Relaxed crystal structures

Zn2As2O7 (C2/c), relaxed in r2SCAN:
{"group": "C2/c", "cell": {"a": 7.062, "b": 8.388, "c": 10.017, "beta": 113.54}, "sites": [["Zn", "8f", 0.1983, 0.0652, 0.4834], ["As", "8f", 0.2543, 0.2531, 0.7958], ["O", "4e", 0, 0.685, 0.25], ["O", "8f", 0.1164, 0.0853, 0.1136], ["O", "8f", 0.2194, 0.2625, 0.3635], ["O", "8f", 0.1801, 0.4091, 0.1022]]}
